Relaxed structures: R-3m Bi2Se3(0001) on Pm-3m BaSnO3(100)

6 cells of Bi2Se3(0001) on 5 of BaSnO3(100), with [1-210] along [010]; the film is strained by −0.6% and −4.3% in the plane and +2.6% along its normal. The learned potential PET-MAD placed the film on the substrate, for up to three pairs of terminations. DFT then relaxed up to 6 Å on each side of the interface, with the rest of the substrate held and the rest of the film rigid, and the same atoms of each slab alone.

The strained slab of R-3m Bi2Se3(0001) alone (36 Bi and 54 Se atoms), relaxed in r2SCAN+rVV10:
90
Lattice="4.1233 0 0 0 20.6164 0 0 0 40.32" pbc="T T F"
Se 0 0.768 6.621
Se 2.062 4.203 6.62
Se 0 7.637 6.623
Se 2.063 11.073 6.622
Se 0.002 14.509 6.622
Se 2.061 17.947 6.621
Bi 2.061 1.886 8.213
Bi 0 5.319 8.214
Bi 2.061 8.756 8.215
Bi 0 12.19 8.213
Bi 2.062 15.629 8.213
Bi 4.121 19.065 8.213
Se 4.121 2.983 10.19
Se 2.061 6.418 10.19
Se 4.122 9.856 10.191
Se 2.061 13.291 10.188
Se 4.121 16.728 10.19
Se 2.058 20.164 10.188
Bi 4.118 0.643 12.153
Bi 2.057 4.079 12.153
Bi 4.118 7.515 12.153
Bi 2.057 10.951 12.153
Bi 4.118 14.387 12.153
Bi 2.057 17.823 12.153
Se 2.055 1.768 13.764
Se 4.117 5.204 13.764
Se 2.055 8.64 13.764
Se 4.117 12.076 13.764
Se 2.055 15.512 13.764
Se 4.117 18.948 13.764
Se 4.123 2.988 16.571
Se 2.061 6.424 16.571
Se 4.123 9.86 16.571
Se 2.061 13.296 16.571
Se 4.123 16.733 16.571
Se 2.061 20.169 16.571
Bi 0.001 0.676 18.18
Bi 2.062 4.112 18.18
Bi 0.001 7.548 18.18
Bi 2.062 10.984 18.18
Bi 0.001 14.42 18.18
Bi 2.062 17.856 18.18
Se 2.059 1.804 20.16
Se 4.121 5.24 20.16
Se 2.059 8.676 20.16
Se 4.121 12.112 20.16
Se 2.059 15.548 20.16
Se 4.121 18.984 20.16
Bi 4.118 2.934 22.143
Bi 2.057 6.37 22.143
Bi 4.118 9.806 22.143
Bi 2.057 13.242 22.143
Bi 4.118 16.678 22.143
Bi 2.057 20.114 22.143
Se 4.117 0.622 23.754
Se 2.055 4.058 23.754
Se 4.117 7.494 23.754
Se 2.055 10.93 23.754
Se 4.117 14.367 23.754
Se 2.055 17.803 23.754
Se 2.061 1.843 26.561
Se 4.123 5.279 26.561
Se 2.061 8.715 26.561
Se 4.123 12.151 26.561
Se 2.061 15.587 26.561
Se 4.123 19.023 26.561
Bi 0.001 2.967 28.17
Bi 2.062 6.403 28.17
Bi 0.001 9.839 28.17
Bi 2.062 13.275 28.17
Bi 0.001 16.711 28.17
Bi 2.062 20.147 28.17
Se 0.002 0.633 30.129
Se 2.064 4.069 30.129
Se 0.002 7.505 30.129
Se 2.064 10.941 30.129
Se 0.002 14.378 30.129
Se 2.064 17.814 30.129
Bi 2.06 1.739 32.106
Bi 4.121 5.175 32.106
Bi 2.06 8.611 32.106
Bi 4.121 12.047 32.106
Bi 2.06 15.483 32.106
Bi 4.121 18.919 32.106
Se 4.122 2.858 33.7
Se 2.06 6.294 33.7
Se 4.122 9.73 33.7
Se 2.06 13.166 33.7
Se 4.122 16.602 33.7
Se 2.06 20.038 33.7

The interface (25 Ba, 36 Bi, 75 O, 54 Se and 25 Sn atoms), relaxed in r2SCAN+rVV10:
215
Lattice="4.1233 0 0 0 20.6164 0 0 0 64" pbc="T T F"
O 2.064 -0.002 7.615
Sn 2.06 2.06 7.633
O 4.122 2.059 7.615
O 2.064 4.122 7.615
Sn 2.06 6.184 7.633
O 4.122 6.182 7.615
O 2.064 8.245 7.615
Sn 2.06 10.307 7.633
O 4.122 10.306 7.615
O 2.064 12.368 7.615
Sn 2.06 14.43 7.633
O 4.122 14.429 7.615
O 2.064 16.491 7.615
Sn 2.06 18.553 7.633
O 4.122 18.552 7.615
Ba 4.122 4.12 9.606
Ba 4.122 8.243 9.606
Ba 4.122 12.366 9.606
Ba 4.122 16.49 9.606
Ba 4.122 20.613 9.606
O 2.062 2.061 9.66
O 2.062 6.184 9.66
O 2.062 10.307 9.66
O 2.062 14.43 9.66
O 2.062 18.554 9.66
O 2.064 -0.002 11.716
O 0.001 2.061 11.716
Sn 2.062 2.06 11.722
O 2.064 4.122 11.716
O 0.001 6.184 11.716
Sn 2.062 6.183 11.722
O 2.064 8.245 11.716
O 0.001 10.308 11.716
Sn 2.062 10.306 11.722
O 2.064 12.368 11.716
O 0.001 14.431 11.716
Sn 2.062 14.43 11.722
O 2.064 16.491 11.716
O 0.001 18.554 11.716
Sn 2.062 18.553 11.722
Ba 0 0 13.776
O 2.062 2.062 13.776
Ba 0 4.123 13.776
O 2.062 6.185 13.776
Ba 0 8.246 13.776
O 2.062 10.308 13.776
Ba 0 12.37 13.776
O 2.062 14.431 13.776
Ba 0 16.493 13.776
O 2.062 18.555 13.776
O 2.062 0 15.838
O 0 2.062 15.838
Sn 2.062 2.062 15.838
O 2.062 4.123 15.838
O 0 6.185 15.838
Sn 2.062 6.185 15.838
O 2.062 8.246 15.838
O 0 10.308 15.838
Sn 2.062 10.308 15.838
O 2.062 12.37 15.838
O 0 14.431 15.838
Sn 2.062 14.431 15.838
O 2.062 16.493 15.838
O 0 18.555 15.838
Sn 2.062 18.555 15.838
Ba 0 0 17.899
O 2.062 2.062 17.899
Ba 0 4.123 17.899
O 2.062 6.185 17.899
Ba 0 8.246 17.899
O 2.062 10.308 17.899
Ba 0 12.37 17.899
O 2.062 14.431 17.899
Ba 0 16.493 17.899
O 2.062 18.555 17.899
O 2.062 0 19.961
O 0 2.062 19.961
Sn 2.062 2.062 19.961
O 2.062 4.123 19.961
O 0 6.185 19.961
Sn 2.062 6.185 19.961
O 2.062 8.246 19.961
O 0 10.308 19.961
Sn 2.062 10.308 19.961
O 2.062 12.37 19.961
O 0 14.431 19.961
Sn 2.062 14.431 19.961
O 2.062 16.493 19.961
O 0 18.555 19.961
Sn 2.062 18.555 19.961
O 2.061 2.056 22.02
Ba 0 4.126 22.001
O 2.062 6.181 22.02
Ba 0 8.247 22.006
O 2.062 10.308 22.018
Ba 0 12.368 22.001
O 2.061 14.44 22.02
Ba 0 16.496 22.007
O 2.062 18.558 22.024
Ba 0 20.613 22.005
O 2.061 0 24.081
Sn 2.06 2.058 24.095
O 4.122 2.053 24.072
O 2.06 4.118 24.063
O 0 6.182 24.064
Sn 2.062 6.188 24.098
O 2.063 8.245 24.067
O 0 10.306 24.06
Sn 2.062 10.304 24.096
O 2.06 12.374 24.054
Sn 2.061 14.438 24.094
O 4.122 14.444 24.067
O 2.062 16.498 24.079
O 0.001 18.558 24.08
Sn 2.062 18.555 24.106
Ba 4.118 4.128 25.992
Ba 0.007 8.245 26.039
Ba 4.117 12.369 25.979
Ba 0.002 16.499 26.04
Ba 0 20.609 26.032
O 2.057 2.064 26.141
O 2.062 6.181 26.132
O 2.062 10.309 26.129
O 2.06 14.433 26.134
O 2.064 18.558 26.145
Se 2.206 1.573 29.124
Se 2.198 8.439 29.229
Se 2.202 15.306 29.174
Se 0.147 18.748 29.188
Se 0.15 5.029 29.288
Se 0.151 11.871 29.322
Bi 0.14 2.639 30.822
Bi 0.136 16.445 30.825
Bi 2.213 19.887 30.783
Bi 2.212 6.129 30.861
Bi 0.137 9.542 30.868
Bi 2.214 13.044 30.866
Se 0.143 0.346 32.804
Se 2.209 3.778 32.8
Se 0.146 7.227 32.829
Se 2.205 10.67 32.8
Se 0.146 14.117 32.819
Se 2.207 17.539 32.812
Bi 2.208 1.453 34.791
Bi 0.146 4.889 34.791
Bi 2.208 8.325 34.791
Bi 0.146 11.761 34.791
Bi 2.208 15.197 34.791
Bi 0.146 18.633 34.791
Se 0.145 2.577 36.402
Se 2.207 6.013 36.402
Se 0.145 9.45 36.402
Se 2.207 12.886 36.402
Se 0.145 16.322 36.402
Se 2.207 19.758 36.402
Se 0.15 0.362 39.208
Se 2.212 3.798 39.208
Se 0.15 7.234 39.208
Se 2.212 10.67 39.208
Se 0.15 14.106 39.208
Se 2.212 17.542 39.208
Bi 2.213 1.486 40.818
Bi 0.152 4.922 40.818
Bi 2.213 8.358 40.818
Bi 0.152 11.794 40.818
Bi 2.213 15.23 40.818
Bi 0.152 18.666 40.818
Se 0.149 2.614 42.797
Se 2.211 6.05 42.797
Se 0.149 9.486 42.797
Se 2.211 12.922 42.797
Se 0.149 16.358 42.797
Se 2.211 19.794 42.797
Bi 0.146 0.307 44.78
Bi 2.208 3.743 44.78
Bi 0.146 7.179 44.78
Bi 2.208 10.616 44.78
Bi 0.146 14.052 44.78
Bi 2.208 17.488 44.78
Se 2.207 1.432 46.391
Se 0.145 4.868 46.391
Se 2.207 8.304 46.391
Se 0.145 11.74 46.391
Se 2.207 15.176 46.391
Se 0.145 18.612 46.391
Se 0.15 2.653 49.198
Se 2.212 6.089 49.198
Se 0.15 9.525 49.198
Se 2.212 12.961 49.198
Se 0.15 16.397 49.198
Se 2.212 19.833 49.198
Bi 0.152 0.34 50.807
Bi 2.213 3.776 50.807
Bi 0.152 7.212 50.807
Bi 2.213 10.649 50.807
Bi 0.152 14.085 50.807
Bi 2.213 17.521 50.807
Se 2.215 1.443 52.766
Se 0.153 4.879 52.766
Se 2.215 8.315 52.766
Se 0.153 11.751 52.766
Se 2.215 15.187 52.766
Se 0.153 18.623 52.766
Bi 0.149 2.549 54.743
Bi 2.211 5.985 54.743
Bi 0.149 9.421 54.743
Bi 2.211 12.857 54.743
Bi 0.149 16.293 54.743
Bi 2.211 19.729 54.743
Se 0.15 0.232 56.337
Se 2.212 3.668 56.337
Se 0.15 7.104 56.337
Se 2.212 10.54 56.337
Se 0.15 13.976 56.337
Se 2.212 17.412 56.337
